Relaxed crystal structures

Ca3Hf2O7 (Ccce), relaxed in r2SCAN+rVV10:
{"group": "Ccce", "origin": 2, "cell": {"a": 5.581, "b": 20.563, "c": 5.58}, "sites": [["Ca", "4a", 0, 0.25, 0.25], ["Ca", "8f", 0, 0.0597, 0.25], ["Hf", "8f", 0, 0.6497, 0.25], ["O", "4b", 0, 0.25, 0.75], ["O", "8f", 0, 0.5492, 0.25], ["O", "16i", 0.1769, 0.1519, 0.0731]]}

Sr3Zr2O7 (Ccce), relaxed in r2SCAN+rVV10:
{"group": "Ccce", "origin": 2, "cell": {"a": 5.734, "b": 21.375, "c": 5.734}, "sites": [["Sr", "4a", 0, 0.25, 0.25], ["Sr", "8f", 0, 0.0612, 0.25], ["Zr", "8f", 0, 0.6515, 0.25], ["O", "4b", 0, 0.25, 0.75], ["O", "8f", 0, 0.5532, 0.25], ["O", "16i", 0.1937, 0.1531, 0.0563]]}

Sr3Hf2O7 (Pbcn), relaxed in r2SCAN+rVV10:
{"group": "Pbcn", "cell": {"a": 20.884, "b": 5.783, "c": 5.744}, "sites": [["Sr", "4c", 0, 0.2528, 0.25], ["Sr", "8d", 0.1884, 0.2389, 0.2746], ["Hf", "8d", 0.0987, 0.7494, 0.2561], ["O", "4c", 0, 0.6936, 0.25], ["O", "8d", 0.1969, 0.8019, 0.238], ["O", "8d", 0.0871, 0.0346, 0.4682], ["O", "8d", 0.1078, 0.4628, 0.0411]]}
